Relaxed structures: Fm-3m YH2(111) on Pnma NiSi(001)

8 cells of YH2(111) on 6 of NiSi(001), with [1-21] along [010]; the film is strained by +4.7% and +4.4% in the plane and −1.2% along its normal. The learned potential PET-MAD placed the film on the substrate, for up to three pairs of terminations. DFT then relaxed up to 6 Å on each side of the interface, with the rest of the substrate held and the rest of the film rigid, and the same atoms of each slab alone.

The interface (64 H, 60 Ni, 60 Si and 32 Y atoms), relaxed in r2SCAN+rVV10:
216
Lattice="6.657 0 0 0 15.3269 0 0 0 38.4" pbc="T T F"
Si 2.498 0.936 6.952
Si 5.826 0.936 6.952
Si 2.498 6.045 6.952
Si 5.826 6.045 6.952
Si 2.498 11.154 6.952
Si 5.826 11.154 6.952
Ni 0.832 2.421 7.369
Ni 4.16 2.421 7.369
Ni 0.832 7.53 7.369
Ni 4.16 7.53 7.369
Ni 0.832 12.639 7.369
Ni 4.16 12.639 7.369
Ni 0.833 5.022 8.032
Ni 4.161 5.022 8.032
Ni 0.833 10.131 8.032
Ni 4.161 10.131 8.032
Ni 0.833 15.24 8.032
Ni 4.161 15.24 8.032
Si 2.496 3.463 8.507
Si 5.825 3.463 8.507
Si 2.496 8.572 8.507
Si 5.825 8.572 8.507
Si 2.496 13.681 8.507
Si 5.825 13.681 8.507
Si 0.832 1.612 9.524
Si 4.161 1.612 9.524
Si 0.832 6.721 9.524
Si 4.161 6.721 9.524
Si 0.832 11.83 9.524
Si 4.161 11.83 9.524
Ni 2.496 0.024 10.079
Ni 5.825 0.024 10.079
Ni 2.496 5.133 10.079
Ni 5.825 5.133 10.079
Ni 2.496 10.242 10.079
Ni 5.825 10.242 10.079
Ni 2.496 2.599 10.74
Ni 5.825 2.599 10.74
Ni 2.496 7.708 10.74
Ni 5.825 7.708 10.74
Ni 2.496 12.816 10.74
Ni 5.825 12.816 10.74
Si 0.833 4.193 11.336
Si 4.161 4.193 11.336
Si 0.833 9.302 11.336
Si 4.161 9.302 11.336
Si 0.833 14.411 11.336
Si 4.161 14.411 11.336
Si 2.496 0.914 12.251
Si 5.825 0.914 12.251
Si 2.496 6.023 12.251
Si 5.825 6.023 12.251
Si 2.496 11.132 12.251
Si 5.825 11.132 12.251
Ni 0.832 2.513 12.84
Ni 4.161 2.513 12.84
Ni 0.832 7.622 12.84
Ni 4.161 7.622 12.84
Ni 0.832 12.731 12.84
Ni 4.161 12.731 12.84
Ni 0.832 5.068 13.522
Ni 4.161 5.068 13.522
Ni 0.832 10.177 13.522
Ni 4.161 10.177 13.522
Ni 0.832 15.286 13.522
Ni 4.161 15.286 13.522
Si 2.496 3.469 14.111
Si 5.825 3.469 14.111
Si 2.496 8.578 14.111
Si 5.825 8.578 14.111
Si 2.496 13.687 14.111
Si 5.825 13.687 14.111
Si 0.829 1.614 15.049
Si 4.154 1.647 15.028
Si 0.862 6.745 15.034
Si 4.15 6.752 15.048
Si 0.821 11.867 15.036
Si 4.174 11.828 15.054
Ni 5.76 0.035 15.63
Ni 5.827 5.149 15.561
Ni 2.441 10.242 15.598
Ni 2.55 0.027 15.669
Ni 2.503 5.148 15.66
Ni 5.878 10.253 15.663
Ni 2.487 2.57 16.274
Ni 5.822 2.618 16.266
Ni 5.857 7.731 16.254
Ni 2.507 12.828 16.271
Ni 5.816 12.765 16.34
Ni 2.499 7.657 16.357
Si 4.168 9.287 16.835
Si 0.81 14.374 16.805
Si 0.851 4.175 16.895
Si 4.146 4.172 16.885
Si 0.835 9.292 16.996
Si 4.177 14.379 17.006
Si 5.844 5.994 17.668
Si 2.493 11.128 17.722
Si 2.483 0.8 17.947
Si 5.752 1.109 17.854
Si 2.509 6.069 18.076
Si 5.82 11.254 18.126
Ni 1.032 2.516 18.43
Ni 3.902 2.507 18.41
Ni 4.42 7.612 18.375
Ni 0.967 12.705 18.37
Ni 0.64 7.619 18.473
Ni 3.925 12.773 18.564
Ni 0.588 15.238 18.881
Ni 0.583 5.015 19.039
Ni 4.431 4.984 19.039
Ni 3.974 10.112 18.951
Ni 4.382 15.253 19.215
Ni 1.265 10.036 19.272
Si 5.79 3.182 19.488
Si 2.609 8.197 19.509
Si 5.846 9.136 19.535
Si 2.496 3.999 19.602
Si 5.889 13.506 19.619
Si 2.292 14.082 19.674
H 4.573 0.331 20.788
H 1.551 9.966 20.93
Y 0.423 0.328 21.646
Y 3.813 2.361 21.574
Y 3.751 6.053 21.62
Y 0.471 11.742 21.602
H 1.619 2.149 21.657
Y 0.544 7.88 21.685
Y 3.854 9.729 21.714
Y 0.507 4.05 21.816
Y 3.964 13.683 21.812
H 4.939 7.893 21.893
H 1.625 6.011 21.956
H 4.88 4.126 22.328
H 6.056 6.03 22.432
H 2.662 11.812 22.384
H 2.76 0.196 22.477
H 6.002 2.111 22.479
H 2.638 8.068 22.534
H 6.176 9.819 22.461
H 5.09 11.878 22.472
H 2.638 4.062 22.555
H 0.686 13.683 22.726
H 5.348 14.995 22.925
H 3.825 2.189 23.926
H 3.828 6.047 23.922
H 0.548 11.695 23.934
H 0.597 0.37 23.983
H 0.498 4.12 24.046
H 0.496 7.912 23.966
H 3.866 9.858 23.982
H 3.791 13.63 24.047
Y 6.145 13.733 24.612
Y 2.721 0.322 24.719
Y 6.053 2.178 24.732
Y 2.748 4.108 24.738
Y 6.04 6.04 24.723
Y 2.719 7.954 24.731
Y 6.105 9.863 24.715
Y 2.719 11.726 24.712
H 4.96 0.256 25.377
H 1.619 2.215 25.364
H 4.95 4.113 25.375
H 1.617 6.026 25.362
H 4.944 7.949 25.359
H 1.624 9.847 25.372
H 4.975 11.793 25.361
H 1.645 13.683 25.36
H 2.739 0.279 26.913
H 6.067 2.195 26.913
H 2.739 4.111 26.913
H 6.067 6.027 26.913
H 2.739 7.943 26.913
H 6.067 9.859 26.913
H 2.739 11.775 26.913
H 6.067 13.691 26.913
Y 4.956 0.278 27.628
Y 1.627 2.194 27.628
Y 4.956 4.11 27.628
Y 1.627 6.026 27.628
Y 4.956 7.941 27.628
Y 1.627 9.857 27.628
Y 4.956 11.773 27.628
Y 1.627 13.689 27.628
H 0.517 0.279 28.353
H 3.846 2.195 28.353
H 0.517 4.111 28.353
H 3.846 6.026 28.353
H 0.517 7.942 28.353
H 3.846 9.858 28.353
H 0.517 11.774 28.353
H 3.846 13.69 28.353
H 4.962 0.277 29.937
H 1.633 2.193 29.937
H 4.962 4.109 29.937
H 1.633 6.024 29.937
H 4.962 7.94 29.937
H 1.633 9.856 29.937
H 4.962 11.772 29.937
H 1.633 13.688 29.937
Y 0.524 0.275 30.537
Y 3.853 2.191 30.537
Y 0.524 4.107 30.537
Y 3.853 6.023 30.537
Y 0.524 7.939 30.537
Y 3.853 9.855 30.537
Y 0.524 11.771 30.537
Y 3.853 13.686 30.537
H 2.741 0.281 31.429
H 6.069 2.197 31.429
H 2.741 4.113 31.429
H 6.069 6.029 31.429
H 2.741 7.945 31.429
H 6.069 9.861 31.429
H 2.741 11.777 31.429
H 6.069 13.693 31.429

The strained slab of Fm-3m YH2(111) alone (64 H and 32 Y atoms), relaxed in r2SCAN+rVV10:
96
Lattice="6.657 0 0 0 15.3269 0 0 0 24" pbc="T T F"
H 4.958 0.323 6.787
H 1.629 2.238 6.787
H 4.958 4.154 6.787
H 1.629 6.07 6.787
H 4.958 7.986 6.787
H 1.629 9.902 6.787
H 4.958 11.818 6.787
H 1.629 13.733 6.787
Y 0.52 0.322 7.68
Y 3.848 2.238 7.68
Y 0.52 4.154 7.68
Y 3.848 6.069 7.68
Y 0.52 7.985 7.68
Y 3.848 9.901 7.68
Y 0.52 11.817 7.68
Y 3.848 13.733 7.68
H 2.737 0.322 8.225
H 6.066 2.238 8.225
H 2.737 4.154 8.225
H 6.066 6.069 8.225
H 2.737 7.985 8.225
H 6.066 9.901 8.225
H 2.737 11.817 8.225
H 6.066 13.733 8.225
H 0.521 0.32 9.844
H 3.85 2.236 9.844
H 0.521 4.152 9.844
H 3.85 6.068 9.844
H 0.521 7.984 9.844
H 3.85 9.9 9.844
H 0.521 11.815 9.844
H 3.85 13.731 9.844
Y 2.738 0.32 10.514
Y 6.066 2.235 10.514
Y 2.738 4.151 10.514
Y 6.066 6.067 10.514
Y 2.738 7.983 10.514
Y 6.066 9.899 10.514
Y 2.738 11.815 10.514
Y 6.066 13.73 10.514
H 4.955 0.319 11.254
H 1.627 2.235 11.254
H 4.955 4.151 11.254
H 1.627 6.067 11.254
H 4.955 7.983 11.254
H 1.627 9.899 11.254
H 4.955 11.815 11.254
H 1.627 13.73 11.254
H 2.737 0.317 12.765
H 6.066 2.233 12.765
H 2.737 4.149 12.765
H 6.066 6.064 12.765
H 2.737 7.98 12.765
H 6.066 9.896 12.765
H 2.737 11.812 12.765
H 6.066 13.728 12.765
Y 4.955 0.315 13.481
Y 1.626 2.231 13.481
Y 4.955 4.147 13.481
Y 1.626 6.063 13.481
Y 4.955 7.979 13.481
Y 1.626 9.895 13.481
Y 4.955 11.811 13.481
Y 1.626 13.726 13.481
H 0.516 0.316 14.205
H 3.844 2.232 14.205
H 0.516 4.148 14.205
H 3.844 6.064 14.205
H 0.516 7.98 14.205
H 3.844 9.895 14.205
H 0.516 11.811 14.205
H 3.844 13.727 14.205
H 4.961 0.314 15.79
H 1.632 2.23 15.79
H 4.961 4.146 15.79
H 1.632 6.062 15.79
H 4.961 7.978 15.79
H 1.632 9.893 15.79
H 4.961 11.809 15.79
H 1.632 13.725 15.79
Y 0.523 0.313 16.39
Y 3.852 2.229 16.39
Y 0.523 4.144 16.39
Y 3.852 6.06 16.39
Y 0.523 7.976 16.39
Y 3.852 9.892 16.39
Y 0.523 11.808 16.39
Y 3.852 13.724 16.39
H 2.74 0.319 17.282
H 6.068 2.235 17.282
H 2.74 4.151 17.282
H 6.068 6.066 17.282
H 2.74 7.982 17.282
H 6.068 9.898 17.282
H 2.74 11.814 17.282
H 6.068 13.73 17.282
